Relaxed structures from a DFT study of Bi at the Σ5 (310)[001] symmetric tilt grain boundary in fcc Au

They can include metastable forms and reference structures, such as a clean host or a free molecule. Learned potentials proposed many of the starting structures, and made any amorphous part.

A periodic cell (Au107Bi), relaxed in r2SCAN:
108
Lattice="12.3734 0 0 0 12.3734 0 0 0 12.3734" pbc="T T T"
Au 4.133 0 0
Bi 8.249 0 0
Au 12.364 -0.001 0
Au 6.13 2.122 -0.001
Au 10.369 2.121 0.002
Au 0.025 4.146 -0.001
Au 4.101 4.145 0
Au 2.062 6.186 0
Au 6.187 6.19 0
Au 10.31 6.183 0.001
Au 0.023 8.228 0
Au 4.099 8.227 0.001
Au 8.251 8.252 0.002
Au 2.063 10.317 0.002
Au 6.128 10.252 -0.001
Au 10.367 10.252 0.002
Au 2.063 0.001 2.06
Au 6.13 0.003 2.123
Au 10.37 0 2.122
Au 0.018 2.068 2.073
Au 4.109 2.07 2.073
Au 8.246 2.123 2.125
Au 2.063 4.126 2.069
Au 6.174 4.141 2.073
Au 10.322 4.137 2.074
Au 0.005 6.184 2.07
Au 4.12 6.186 2.072
Au 8.248 6.186 2.062
Au 2.062 8.246 2.069
Au 6.177 8.235 2.075
Au 10.323 8.229 2.075
Au 0.016 10.303 2.074
Au 4.109 10.304 2.074
Au 8.251 10.251 2.122
Au 4.101 0 4.149
Au 8.247 0.001 4.118
Au 2.063 2.066 4.129
Au 6.174 2.071 4.146
Au 10.321 2.069 4.141
Au 0.007 4.122 4.131
Au 4.12 4.126 4.132
Au 2.063 6.186 4.129
Au 6.181 6.187 4.131
Au 10.32 6.184 4.128
Au 0.005 8.246 4.129
Au 4.12 8.249 4.13
Au 2.063 10.307 4.129
Au 6.177 10.304 4.14
Au 10.32 10.301 4.139
Au 0.025 12.371 4.149
Au 8.249 4.147 4.152
Au 8.25 8.226 4.151
Au 2.062 0 6.187
Au 6.189 -0.001 6.189
Au 10.309 0.001 6.184
Au 0.003 2.064 6.187
Au 4.12 2.065 6.188
Au 8.248 2.054 6.189
Au 2.063 4.125 6.188
Au 6.179 4.127 6.189
Au 10.317 4.124 6.187
Au 0.003 6.184 6.186
Au 4.121 6.189 6.188
Au 8.248 6.187 6.187
Au 2.061 8.247 6.185
Au 6.18 8.249 6.187
Au 10.319 8.246 6.185
Au 0.005 10.308 6.185
Au 4.121 10.309 6.187
Au 8.249 10.319 6.185
Au 0.023 -0.001 8.225
Au 4.099 0.002 8.225
Au 2.061 2.066 8.245
Au 6.177 2.072 8.235
Au 10.32 2.069 8.233
Au 0.003 4.124 8.243
Au 4.119 4.127 8.245
Au 8.247 4.147 8.223
Au 2.061 6.187 8.245
Au 6.177 6.189 8.245
Au 10.316 6.186 8.243
Au 0.004 8.247 8.241
Au 8.249 8.226 8.222
Au 4.117 8.251 8.243
Au 2.061 10.307 8.245
Au 6.176 10.304 8.233
Au 10.324 10.302 8.228
Au 8.25 12.371 8.256
Au 8.252 10.25 10.249
Au 2.06 -0.001 10.314
Au 6.128 0 10.253
Au 0.015 2.07 10.3
Au 4.107 2.07 10.3
Au 8.246 2.122 10.252
Au 2.062 4.127 10.305
Au 6.174 4.144 10.299
Au 10.319 4.139 10.299
Au 0.004 6.187 10.302
Au 4.118 6.19 10.304
Au 8.248 6.188 10.311
Au 2.061 8.247 10.304
Au 6.175 8.236 10.3
Au 10.323 8.232 10.3
Au 0.015 10.303 10.301
Au 4.106 10.305 10.301
Au 10.367 12.371 10.251
Au 2.061 2.056 12.371
Au 8.246 4.122 12.372

A periodic cell (Au108Bi), relaxed in r2SCAN:
109
Lattice="12.3734 0 0 0 12.3734 0 0 0 12.3734" pbc="T T T"
Au 2.683 2.03 -0.001
Au 6.202 2.05 0.005
Bi 0.017 2.076 0.006
Au 9.723 2.056 0.012
Au 4.249 4.243 0.004
Au 8.147 4.255 0.005
Au 0.01 4.737 0.003
Au 2.223 6.29 0.006
Au 6.197 6.251 0.004
Au 10.181 6.302 0.005
Au 0.015 8.228 0.004
Au 4.216 8.241 0.005
Au 8.187 8.24 0.004
Au 2.208 10.176 0.005
Au 6.207 10.222 0.005
Au 10.195 10.187 0.003
Au 0.019 11.775 0.006
Au 4.262 12.213 0.004
Au 8.15 12.226 0.005
Au 2.05 0.012 2.033
Au 10.358 0.021 2.042
Au 2.052 4.079 2.035
Au 10.354 4.087 2.043
Au 6.205 4.139 2.092
Au 4.152 6.178 2.108
Au 8.259 6.183 2.111
Au 2.107 8.232 2.098
Au 6.205 8.238 2.111
Au 10.3 8.242 2.096
Au 4.146 10.292 2.109
Au 8.261 10.298 2.109
Au 6.205 12.337 2.094
Au 4.256 2.052 2.204
Au 8.149 2.053 2.211
Au 0.016 6.292 2.213
Au 0.02 10.181 2.198
Au 0.021 2.04 2.673
Au 4.151 4.151 4.137
Au 8.258 4.152 4.141
Au 2.121 6.176 4.136
Au 6.205 6.188 4.144
Au 10.286 6.181 4.141
Au 4.155 8.235 4.144
Au 8.252 8.24 4.146
Au 2.119 10.292 4.134
Au 6.203 10.288 4.142
Au 10.288 10.294 4.136
Au 4.145 12.323 4.133
Au 8.261 12.325 4.138
Au 2.22 2.055 4.246
Au 6.199 2.05 4.207
Au 10.194 2.055 4.247
Au 0.015 4.247 4.244
Au 0.014 8.241 4.207
Au 0.016 12.217 4.248
Au 4.216 2.05 6.195
Au 0.015 2.05 6.191
Au 8.188 2.051 6.189
Au 2.102 4.139 6.191
Au 10.301 4.139 6.197
Au 6.202 4.158 6.193
Au 4.154 6.186 6.191
Au 8.251 6.189 6.194
Au 0.014 6.25 6.19
Au 2.12 8.234 6.188
Au 6.202 8.239 6.191
Au 10.284 8.24 6.195
Au 0.016 10.222 6.193
Au 4.152 10.287 6.189
Au 8.251 10.29 6.192
Au 2.104 12.336 6.186
Au 6.202 12.316 6.19
Au 10.3 12.336 6.192
Au 2.209 2.049 8.136
Au 10.184 2.049 8.138
Au 0.014 4.251 8.14
Au 0.015 12.223 8.134
Au 6.206 2.051 8.177
Au 4.144 4.15 8.243
Au 8.257 4.152 8.249
Au 2.117 6.181 8.244
Au 6.201 6.188 8.239
Au 10.283 6.182 8.246
Au 0.016 8.24 8.176
Au 4.152 8.237 8.236
Au 8.248 8.241 8.239
Au 2.116 10.293 8.244
Au 6.199 10.288 8.239
Au 10.285 10.299 8.249
Au 4.144 12.323 8.243
Au 8.255 12.324 8.248
Au 0.009 2.046 9.712
Au 4.254 2.051 10.172
Au 8.149 2.051 10.181
Au 0.01 6.296 10.17
Au 0.015 10.186 10.184
Au 2.049 0.015 10.34
Au 10.351 0.022 10.349
Au 2.046 4.08 10.341
Au 6.199 4.138 10.291
Au 4.145 6.177 10.272
Au 8.255 6.182 10.272
Au 2.103 8.233 10.287
Au 6.199 8.238 10.271
Au 10.297 8.243 10.285
Au 4.141 10.292 10.273
Au 8.254 10.296 10.276
Au 6.199 12.336 10.288
Au 10.353 4.089 10.35

A periodic cell (Au108), relaxed in r2SCAN:
108
Lattice="12.3734 0 0 0 12.3734 0 0 0 12.3734" pbc="T T T"
Au 2.077 2.051 0.005
Au 6.202 2.051 0.005
Au 10.326 2.05 0.005
Au 0.015 4.112 0.005
Au 4.139 4.113 0.005
Au 8.264 4.113 0.005
Au 2.077 6.175 0.005
Au 6.202 6.175 0.005
Au 10.326 6.175 0.005
Au 0.015 8.237 0.005
Au 4.139 8.238 0.005
Au 8.264 8.237 0.005
Au 2.077 10.3 0.005
Au 6.202 10.3 0.005
Au 10.326 10.3 0.005
Au 0.015 12.362 0.005
Au 4.139 12.362 0.005
Au 8.264 12.362 0.005
Au 0.015 2.05 2.067
Au 4.139 2.051 2.067
Au 8.264 2.051 2.067
Au 2.078 4.113 2.067
Au 6.202 4.113 2.067
Au 10.326 4.113 2.067
Au 0.015 6.175 2.067
Au 4.14 6.175 2.067
Au 8.264 6.175 2.067
Au 2.077 8.237 2.067
Au 6.202 8.238 2.067
Au 10.326 8.237 2.067
Au 0.015 10.3 2.067
Au 4.14 10.3 2.067
Au 8.264 10.3 2.067
Au 2.077 12.362 2.067
Au 6.202 12.362 2.067
Au 10.326 12.362 2.067
Au 2.077 2.051 4.129
Au 6.202 2.051 4.129
Au 10.326 2.051 4.129
Au 0.015 4.113 4.129
Au 4.14 4.113 4.129
Au 8.264 4.113 4.129
Au 2.077 6.175 4.129
Au 6.202 6.176 4.129
Au 10.326 6.175 4.129
Au 0.015 8.237 4.129
Au 4.14 8.238 4.129
Au 8.264 8.238 4.129
Au 2.077 10.3 4.129
Au 6.202 10.3 4.129
Au 10.326 10.3 4.129
Au 0.015 12.362 4.129
Au 4.14 12.362 4.129
Au 8.264 12.362 4.129
Au 0.015 2.051 6.191
Au 4.139 2.051 6.191
Au 8.264 2.051 6.191
Au 2.077 4.113 6.191
Au 6.202 4.113 6.191
Au 10.326 4.113 6.191
Au 0.015 6.175 6.191
Au 4.14 6.176 6.191
Au 8.264 6.175 6.191
Au 2.077 8.238 6.191
Au 6.202 8.238 6.191
Au 10.326 8.238 6.191
Au 0.015 10.3 6.191
Au 4.14 10.3 6.191
Au 8.264 10.3 6.191
Au 2.077 12.362 6.191
Au 6.202 12.362 6.191
Au 10.326 12.362 6.191
Au 2.077 2.051 8.254
Au 6.202 2.051 8.254
Au 10.326 2.051 8.254
Au 0.015 4.113 8.254
Au 4.14 4.113 8.254
Au 8.264 4.113 8.254
Au 2.077 6.176 8.254
Au 6.202 6.176 8.254
Au 10.326 6.175 8.254
Au 0.015 8.238 8.254
Au 4.14 8.238 8.254
Au 8.264 8.238 8.254
Au 2.077 10.3 8.254
Au 6.202 10.3 8.254
Au 10.326 10.3 8.254
Au 0.015 12.362 8.254
Au 4.14 12.362 8.254
Au 8.264 12.362 8.254
Au 0.015 2.051 10.316
Au 4.139 2.051 10.316
Au 8.264 2.051 10.316
Au 2.078 4.113 10.316
Au 6.202 4.113 10.316
Au 10.326 4.113 10.316
Au 0.015 6.175 10.316
Au 4.14 6.176 10.316
Au 8.264 6.175 10.316
Au 2.077 8.237 10.316
Au 6.202 8.238 10.316
Au 10.326 8.237 10.316
Au 0.015 10.3 10.316
Au 4.14 10.3 10.316
Au 8.264 10.3 10.316
Au 2.078 12.362 10.316
Au 6.202 12.362 10.316
Au 10.326 12.362 10.316

A periodic cell (Au73Bi), relaxed in r2SCAN with the first 13 atoms held:
74
Lattice="4.1245 6.5214 0 -4.1245 6.5214 0 0 0 24.7819" pbc="T T T"
Au 1.026 4.708 0.21
Au -3.099 6.746 0.444
Au -0.873 2.308 0.667
Au -1.187 8.827 0.663
Au 1.033 7.198 1.321
Au -1.129 5.269 1.932
Au 3.186 5.262 1.931
Au -1.05 7.106 22.863
Au 3.113 7.107 22.861
Au 1.032 2.493 23.344
Au 1.032 8.75 23.654
Au -1.59 4.627 24.039
Au -0.486 11.145 24.031
Au 1.026 9.785 2.411
Au 1.039 3.197 2.581
Au -1.057 7.788 3.244
Au 3.12 7.788 3.248
Au -3.098 5.845 3.84
Au 1.035 5.83 3.855
Au -1.053 3.878 4.453
Au -1.011 10.404 4.481
Au 1.041 1.922 5.149
Au 1.023 8.457 5.13
Au -1.03 6.454 5.787
Au 3.092 6.479 5.807
Au 1.024 4.513 6.444
Au 1.039 11.029 6.461
Au -1.031 2.602 7.034
Au -1.03 9.087 7.105
Au -3.024 7.134 7.709
Au 0.963 7.136 7.704
Au 3.091 5.111 8.331
Au -1.031 5.152 8.434
Au 1.008 3.219 9.109
Au 1.056 9.737 9.128
Au 3.091 7.68 9.42
Au -1.025 7.8 9.781
Au -3.081 5.871 10.348
Au 1.015 5.868 10.352
Au -1.037 10.556 10.954
Au -1.034 4.223 11.205
Au 0.533 1.813 11.551
Au 1.549 8.322 11.565
Au -1.026 8.332 12.562
Bi 3.109 6.295 13.025
Au 1.077 4.072 13.068
Au 0.989 10.588 13.077
Au -1.032 5.849 13.706
Au -3.087 7.883 14.389
Au 1.032 7.876 14.383
Au -1.023 3.285 14.934
Au -1.032 9.888 15.002
Au -3.103 5.28 15.659
Au 1.046 5.278 15.65
Au -1.034 7.221 16.322
Au 3.101 7.23 16.263
Au 1.04 9.199 16.928
Au 1.028 2.677 16.964
Au -1.019 4.616 17.605
Au -1.039 11.159 17.583
Au -3.094 6.571 18.247
Au 1.034 6.601 18.235
Au -1.044 2.022 18.907
Au -1.018 8.543 18.906
Au 1.025 10.443 19.498
Au 1.036 3.97 19.572
Au -0.963 5.919 20.179
Au 3.031 5.921 20.163
Au -3.094 7.915 20.764
Au 1.034 7.869 20.914
Au -1.063 3.288 21.577
Au -0.996 9.801 21.567
Au -3.097 5.344 21.881
Au 1.037 5.236 22.236

A periodic cell (Au73Bi), relaxed in r2SCAN with the first 13 atoms held:
74
Lattice="4.1245 6.5214 0 -4.1245 6.5214 0 0 0 24.7819" pbc="T T T"
Au 1.026 4.708 0.21
Au -3.099 6.746 0.444
Au -0.873 2.308 0.667
Au -1.187 8.827 0.663
Au 1.033 7.198 1.321
Au -1.129 5.269 1.932
Au 3.186 5.262 1.931
Au -1.05 7.106 22.863
Au 3.113 7.107 22.861
Au 1.032 2.493 23.344
Au 1.032 8.75 23.654
Au -1.59 4.627 24.039
Au -0.486 11.145 24.031
Au 1.026 9.794 2.399
Au 1.032 3.204 2.58
Au -1.053 7.807 3.25
Au 3.11 7.806 3.249
Au -3.097 5.875 3.824
Au 1.027 5.854 3.856
Au -1.052 3.906 4.465
Au -1.016 10.427 4.471
Au 1.026 8.492 5.144
Au 1.027 1.963 5.156
Au -1.033 6.518 5.798
Au 3.084 6.521 5.801
Au 1.023 4.58 6.433
Au 1.026 11.084 6.429
Au -1.048 2.63 7.079
Au -1.029 9.151 7.08
Au -3.1 7.171 7.714
Au 1.021 7.172 7.777
Au -1.028 5.23 8.373
Au 3.073 5.226 8.374
Au 1.022 3.31 9.014
Au 1.02 9.75 9.104
Au -1.044 7.83 9.645
Au 3.088 7.831 9.645
Au -3.102 5.814 10.326
Au -0.995 4.032 10.938
Au -1.086 10.555 10.941
Bi 1.017 6.265 11.03
Au 1.02 1.785 11.468
Au -0.535 8.318 12.477
Au 2.568 8.316 12.47
Au 1.023 10.743 12.813
Au 1.03 4.023 13.074
Au -1.051 5.859 13.696
Au 3.103 5.865 13.693
Au -3.103 7.794 14.25
Au 1.028 7.674 14.614
Au -1.062 3.218 14.91
Au -1.009 9.739 14.915
Au -3.098 5.157 15.604
Au 1.029 5.107 15.698
Au -1.11 7.148 16.334
Au 3.162 7.149 16.338
Au 1.026 2.57 16.946
Au 1.031 9.132 16.976
Au -1.036 4.53 17.578
Au -1.033 11.052 17.579
Au 1.03 6.516 18.224
Au -3.096 6.475 18.272
Au -1.041 1.952 18.922
Au -1.023 8.473 18.917
Au 1.03 10.385 19.518
Au 1.028 3.916 19.561
Au -0.962 5.866 20.171
Au 3.019 5.867 20.169
Au -3.091 7.884 20.777
Au 1.028 7.829 20.914
Au -1.069 3.259 21.576
Au -0.996 9.78 21.57
Au -3.095 5.323 21.881
Au 1.033 5.222 22.236

A periodic cell (Au74), relaxed in r2SCAN with the first 13 atoms held:
74
Lattice="4.1245 6.5214 0 -4.1245 6.5214 0 0 0 24.7819" pbc="T T T"
Au 1.026 4.708 0.21
Au -3.099 6.746 0.444
Au -0.873 2.308 0.667
Au -1.187 8.827 0.663
Au 1.033 7.198 1.321
Au -1.129 5.269 1.932
Au 3.186 5.262 1.931
Au -1.05 7.106 22.863
Au 3.113 7.107 22.861
Au 1.032 2.493 23.344
Au 1.032 8.75 23.654
Au -1.59 4.627 24.039
Au -0.486 11.145 24.031
Au 1.031 9.793 2.425
Au 1.033 3.206 2.598
Au -1.049 7.807 3.26
Au 3.114 7.806 3.258
Au -3.095 5.868 3.841
Au 1.03 5.852 3.867
Au -1.049 3.904 4.495
Au -1.015 10.427 4.501
Au 1.03 1.955 5.183
Au 1.03 8.494 5.166
Au -1.033 6.525 5.816
Au 3.091 6.525 5.816
Au 1.029 4.572 6.452
Au 1.03 11.073 6.469
Au -1.052 2.619 7.14
Au -1.014 9.141 7.144
Au -3.097 7.198 7.768
Au 1.028 7.18 7.796
Au -1.019 5.241 8.367
Au 3.075 5.242 8.371
Au 1.032 3.322 9.035
Au 1.025 9.776 9.221
Au -0.937 7.775 9.711
Au 2.991 7.776 9.712
Au -3.095 5.858 10.313
Au -0.87 4.232 10.96
Au -1.205 10.777 10.972
Au 1.015 6.329 11.224
Au 1.026 1.828 11.422
Au -0.495 8.468 12.387
Au 2.54 8.455 12.386
Au 1.029 10.855 12.761
Au 1.024 4.049 13.075
Au -1.016 5.975 13.557
Au 3.069 5.97 13.562
Au -3.1 7.854 14.2
Au 1.026 7.746 14.543
Au -1.07 3.289 14.868
Au -1.002 9.813 14.868
Au -3.095 5.238 15.52
Au 1.023 5.179 15.663
Au -1.102 7.19 16.272
Au 3.155 7.191 16.272
Au 1.026 2.618 16.896
Au 1.028 9.186 16.928
Au -1.043 4.576 17.541
Au -1.027 11.098 17.535
Au -3.099 6.518 18.222
Au 1.029 6.562 18.197
Au -1.044 1.982 18.885
Au -1.026 8.504 18.879
Au 1.027 3.94 19.525
Au 1.028 10.414 19.491
Au -0.966 5.89 20.149
Au 3.023 5.888 20.146
Au -3.094 7.9 20.753
Au 1.028 7.842 20.899
Au -1.067 3.269 21.56
Au -1 9.79 21.551
Au -3.096 5.335 21.873
Au 1.032 5.224 22.222

A periodic cell (Au73Bi), relaxed in r2SCAN with the first 13 atoms held:
74
Lattice="4.1245 6.5214 0 -4.1245 6.5214 0 0 0 24.7819" pbc="T T T"
Au 1.026 4.708 0.21
Au -3.099 6.746 0.444
Au -0.873 2.308 0.667
Au -1.187 8.827 0.663
Au 1.033 7.198 1.321
Au -1.129 5.269 1.932
Au 3.186 5.262 1.931
Au -1.05 7.106 22.863
Au 3.113 7.107 22.861
Au 1.032 2.493 23.344
Au 1.032 8.75 23.654
Au -1.59 4.627 24.039
Au -0.486 11.145 24.031
Au 1.032 9.79 2.408
Au 1.029 3.212 2.582
Au -1.053 7.812 3.249
Au 3.113 7.811 3.251
Au -3.097 5.883 3.829
Au 1.028 5.861 3.852
Au -1.056 3.918 4.471
Au -1.008 10.437 4.469
Au 1.029 8.513 5.144
Au 1.029 1.964 5.158
Au -1.036 6.534 5.803
Au 3.09 6.53 5.799
Au 1.026 4.575 6.421
Au 1.026 11.116 6.445
Au -1.028 2.644 7.078
Au -1.046 9.167 7.083
Au 1.026 7.189 7.714
Au -3.102 7.188 7.779
Au -1.052 5.249 8.377
Au 3.098 5.249 8.374
Au 1.023 9.847 9.026
Au 1.022 3.256 9.089
Au 3.082 7.852 9.646
Au -1.034 7.855 9.65
Au 1.022 5.832 10.329
Au -1.085 4.047 10.941
Au -0.994 10.574 10.94
Bi -3.106 6.281 11.019
Au 1.024 8.318 11.481
Au -0.525 1.816 12.473
Au -1.556 8.337 12.468
Au 1.024 4.245 12.812
Au 1.03 10.566 13.079
Au -1.027 5.887 13.692
Au 3.077 5.885 13.697
Au 1.019 7.811 14.256
Au -3.096 7.712 14.62
Au -1.006 3.24 14.914
Au -1.066 9.764 14.91
Au 1.024 5.171 15.599
Au -3.092 5.138 15.705
Au -0.974 7.164 16.342
Au 3.027 7.165 16.335
Au 1.026 9.109 16.907
Au 1.029 2.623 17.017
Au -1.015 4.543 17.582
Au -1.053 11.064 17.573
Au -3.096 6.506 18.244
Au 1.029 6.509 18.252
Au -1.059 1.963 18.92
Au -1.008 8.484 18.924
Au 1.028 10.401 19.487
Au 1.03 3.92 19.592
Au -0.971 5.877 20.175
Au 3.032 5.871 20.166
Au -3.098 7.878 20.77
Au 1.035 7.833 20.919
Au -1.072 3.264 21.574
Au -0.99 9.776 21.57
Au -3.096 5.317 21.88
Au 1.036 5.221 22.236

A periodic cell (Au74), relaxed in r2SCAN with the first 13 atoms held:
74
Lattice="4.1245 6.5214 0 -4.1245 6.5214 0 0 0 24.7819" pbc="T T T"
Au 1.026 4.708 0.21
Au -3.099 6.746 0.444
Au -0.873 2.308 0.667
Au -1.187 8.827 0.663
Au 1.033 7.198 1.321
Au -1.129 5.269 1.932
Au 3.186 5.262 1.931
Au -1.05 7.106 22.863
Au 3.113 7.107 22.861
Au 1.032 2.493 23.344
Au 1.032 8.75 23.654
Au -1.59 4.627 24.039
Au -0.486 11.145 24.031
Au 1.03 9.787 2.441
Au 1.032 3.215 2.594
Au -1.053 7.81 3.259
Au 3.116 7.808 3.258
Au -3.095 5.873 3.843
Au 1.029 5.857 3.868
Au -1.052 3.912 4.499
Au -1.013 10.432 4.499
Au 1.029 1.964 5.176
Au 1.03 8.5 5.175
Au -1.034 6.534 5.819
Au 3.091 6.533 5.818
Au 1.028 4.566 6.461
Au 1.03 11.101 6.466
Au -1.014 2.633 7.138
Au -1.053 9.156 7.14
Au -3.096 7.195 7.801
Au 1.028 7.209 7.765
Au -1.057 5.258 8.378
Au 3.112 5.257 8.375
Au 1.029 9.845 9.051
Au 1.026 3.281 9.201
Au -1.121 7.806 9.708
Au 3.175 7.804 9.704
Au 1.028 5.873 10.314
Au -1.2 4.259 10.975
Au -0.873 10.771 10.969
Au -3.103 6.337 11.172
Au 1.029 8.355 11.447
Au -0.474 1.95 12.375
Au -1.597 8.465 12.378
Au 1.027 4.354 12.759
Au 1.023 10.6 13.075
Au -1.059 5.99 13.564
Au 3.109 5.997 13.559
Au 1.021 7.869 14.209
Au -3.099 7.778 14.554
Au -0.999 3.307 14.86
Au -1.077 9.829 14.859
Au 1.025 5.245 15.517
Au -3.098 5.202 15.667
Au -0.977 7.204 16.278
Au 3.028 7.2 16.271
Au 1.028 9.153 16.861
Au 1.026 2.672 16.967
Au -1.012 4.585 17.538
Au -1.058 11.106 17.534
Au -3.097 6.547 18.21
Au 1.027 6.547 18.21
Au -1.059 1.989 18.883
Au -1.011 8.511 18.886
Au 1.029 10.425 19.454
Au 1.026 3.944 19.561
Au 3.031 5.892 20.145
Au -0.973 5.896 20.152
Au -3.098 7.893 20.751
Au 1.032 7.848 20.902
Au -1.07 3.268 21.558
Au -0.995 9.788 21.552
Au -3.096 5.321 21.867
Au 1.033 5.227 22.225

A periodic cell (Au73Bi), relaxed in r2SCAN with the first 13 atoms held:
74
Lattice="4.1245 6.5214 0 -4.1245 6.5214 0 0 0 24.7819" pbc="T T T"
Au 1.026 4.708 0.21
Au -3.099 6.746 0.444
Au -0.873 2.308 0.667
Au -1.187 8.827 0.663
Au 1.033 7.198 1.321
Au -1.129 5.269 1.932
Au 3.186 5.262 1.931
Au -1.05 7.106 22.863
Au 3.113 7.107 22.861
Au 1.032 2.493 23.344
Au 1.032 8.75 23.654
Au -1.59 4.627 24.039
Au -0.486 11.145 24.031
Au 1.029 9.782 2.414
Au 1.035 3.187 2.582
Au -1.054 7.782 3.242
Au 3.119 7.78 3.249
Au -3.099 5.833 3.839
Au 1.036 5.814 3.851
Au -1.052 3.865 4.456
Au -1.013 10.388 4.487
Au 1.018 8.439 5.137
Au 1.045 1.903 5.151
Au -1.029 6.445 5.783
Au 3.089 6.46 5.797
Au 1.026 4.484 6.443
Au 1.035 10.999 6.456
Au -1.03 2.559 7.04
Au -1.035 9.065 7.128
Au -3.043 7.108 7.715
Au 0.976 7.115 7.714
Au 3.095 5.115 8.322
Au -1.038 5.098 8.356
Au 1.053 3.167 9.159
Au 0.998 9.675 9.181
Au 3.092 7.671 9.467
Au -1.042 7.812 9.791
Au -2.96 5.84 10.335
Au 0.886 5.855 10.332
Au -1.028 3.906 11.014
Au -1.043 10.863 10.983
Au 0.44 1.576 11.73
Au 1.655 8.092 11.748
Au -1.02 8.578 12.482
Au 1.127 4.047 12.999
Au 0.935 10.583 12.997
Bi -1.028 5.9 13.271
Au 3.095 6.131 13.397
Au -3.16 7.954 14.433
Au 1.103 7.962 14.434
Au -1.021 3.388 14.976
Au -1.03 9.906 15.018
Au -3.105 5.325 15.595
Au 1.052 5.331 15.586
Au 3.098 7.237 16.298
Au -1.032 7.252 16.29
Au 1.033 2.712 16.983
Au 1.037 9.237 16.954
Au -1.013 4.665 17.58
Au -1.042 11.168 17.591
Au -3.095 6.587 18.229
Au 1.035 6.611 18.226
Au -1.045 2.043 18.904
Au -1.015 8.56 18.918
Au 1.036 10.468 19.5
Au 1.027 3.987 19.581
Au -0.966 5.938 20.169
Au 3.03 5.933 20.167
Au -3.097 7.923 20.759
Au 1.036 7.88 20.91
Au -1.068 3.291 21.577
Au -0.993 9.81 21.571
Au -3.094 5.354 21.884
Au 1.029 5.241 22.236

A periodic cell (Au73Bi), relaxed in r2SCAN with the first 13 atoms held:
74
Lattice="4.1245 6.5214 0 -4.1245 6.5214 0 0 0 24.7819" pbc="T T T"
Au 1.026 4.708 0.21
Au -3.099 6.746 0.444
Au -0.873 2.308 0.667
Au -1.187 8.827 0.663
Au 1.033 7.198 1.321
Au -1.129 5.269 1.932
Au 3.186 5.262 1.931
Au -1.05 7.106 22.863
Au 3.113 7.107 22.861
Au 1.032 2.493 23.344
Au 1.032 8.75 23.654
Au -1.59 4.627 24.039
Au -0.486 11.145 24.031
Au 1.026 9.787 2.405
Au 1.033 3.202 2.576
Au -1.057 7.798 3.239
Au 3.115 7.796 3.249
Au 1.033 5.845 3.849
Au -3.104 5.858 3.83
Au -1.061 3.891 4.441
Au -1.014 10.412 4.474
Au 1.039 1.936 5.143
Au 1.014 8.473 5.132
Au -1.042 6.473 5.778
Au 3.086 6.499 5.808
Au 1.027 4.528 6.419
Au 1.019 11.067 6.442
Au -1.029 2.627 7.009
Au -1.041 9.112 7.109
Au 0.942 7.137 7.697
Au -3.03 7.176 7.723
Au 3.066 5.138 8.334
Au -1.015 5.152 8.39
Au 1.04 9.768 9.055
Au 1.023 3.206 9.174
Au 3.057 7.736 9.405
Au -1.026 7.809 9.787
Au -3.046 5.895 10.307
Au 1.019 5.836 10.365
Au -0.977 10.636 10.985
Au -1.058 4.141 11.121
Au 1.29 8.333 11.5
Bi 0.037 1.426 12.003
Au -1.241 8.365 12.557
Au 1.081 4.182 12.91
Au 0.988 10.662 13.026
Au -1.009 5.863 13.679
Au 3.073 5.936 13.727
Au 1.049 7.837 14.266
Au -3.045 7.784 14.631
Au -1.008 3.246 14.852
Au -1.027 9.815 14.986
Au 1.028 5.193 15.64
Au -3.053 5.181 15.696
Au -0.942 7.177 16.35
Au 3.056 7.22 16.324
Au 1.054 9.147 16.907
Au 1.044 2.664 17.041
Au -1.005 4.572 17.607
Au -1.018 11.114 17.593
Au -3.076 6.539 18.242
Au 1.053 6.542 18.257
Au -1.042 1.99 18.927
Au -0.992 8.509 18.925
Au 1.043 10.415 19.497
Au 1.048 3.948 19.606
Au -0.96 5.901 20.185
Au 3.049 5.897 20.169
Au -3.085 7.891 20.77
Au 1.043 7.847 20.923
Au -1.061 3.274 21.579
Au -0.984 9.787 21.575
Au -3.092 5.326 21.883
Au 1.04 5.228 22.241

A periodic cell (Au73Bi), relaxed in r2SCAN with the first 13 atoms held:
74
Lattice="4.1245 6.5214 0 -4.1245 6.5214 0 0 0 24.7819" pbc="T T T"
Au 1.026 4.708 0.21
Au -3.099 6.746 0.444
Au -0.873 2.308 0.667
Au -1.187 8.827 0.663
Au 1.033 7.198 1.321
Au -1.129 5.269 1.932
Au 3.186 5.262 1.931
Au -1.05 7.106 22.863
Au 3.113 7.107 22.861
Au 1.032 2.493 23.344
Au 1.032 8.75 23.654
Au -1.59 4.627 24.039
Au -0.486 11.145 24.031
Au 1.029 9.79 2.396
Au 1.041 3.191 2.579
Au -1.05 7.795 3.242
Au 3.126 7.79 3.245
Au 1.044 5.833 3.847
Au -3.094 5.856 3.83
Au -1.045 3.886 4.438
Au -1.005 10.407 4.474
Au 1.049 1.931 5.15
Au 1.028 8.466 5.123
Au -1.011 6.466 5.776
Au 3.097 6.492 5.809
Au 1.047 4.54 6.431
Au 1.035 11.042 6.431
Au -1.033 2.62 7.006
Au -1.018 9.104 7.106
Au -3 7.128 7.701
Au 0.968 7.173 7.716
Au 3.121 5.13 8.338
Au -1.042 5.144 8.385
Au 1.031 3.241 9.043
Au 1.042 9.718 9.181
Au 3.128 7.732 9.402
Au -1.021 7.795 9.786
Au 0.99 5.883 10.31
Au -3.08 5.83 10.357
Au -1.08 10.624 10.988
Au -1.004 4.137 11.12
Au 0.783 1.81 11.482
Bi 2.032 7.936 12.008
Au -0.819 8.348 12.56
Au 0.979 10.681 12.914
Au 1.067 4.117 13.024
Au -1.061 5.843 13.681
Au 3.115 5.912 13.722
Au -3.124 7.819 14.255
Au 0.981 7.743 14.628
Au -1.058 3.224 14.858
Au -1.049 9.787 14.986
Au -3.098 5.18 15.646
Au 0.99 5.149 15.689
Au -1.139 7.159 16.345
Au 3.143 7.202 16.327
Au 1.006 2.608 16.945
Au 1.027 9.173 16.999
Au -1.039 4.561 17.61
Au -1.063 11.096 17.593
Au 1.019 6.551 18.224
Au -3.121 6.503 18.276
Au -1.053 1.977 18.931
Au -1.035 8.497 18.916
Au 1.014 10.412 19.533
Au 1.016 3.932 19.57
Au -0.967 5.892 20.181
Au 3.009 5.886 20.175
Au -3.098 7.897 20.775
Au 1.023 7.842 20.92
Au -1.073 3.273 21.583
Au -1.001 9.789 21.572
Au -3.099 5.341 21.888
Au 1.031 5.225 22.24
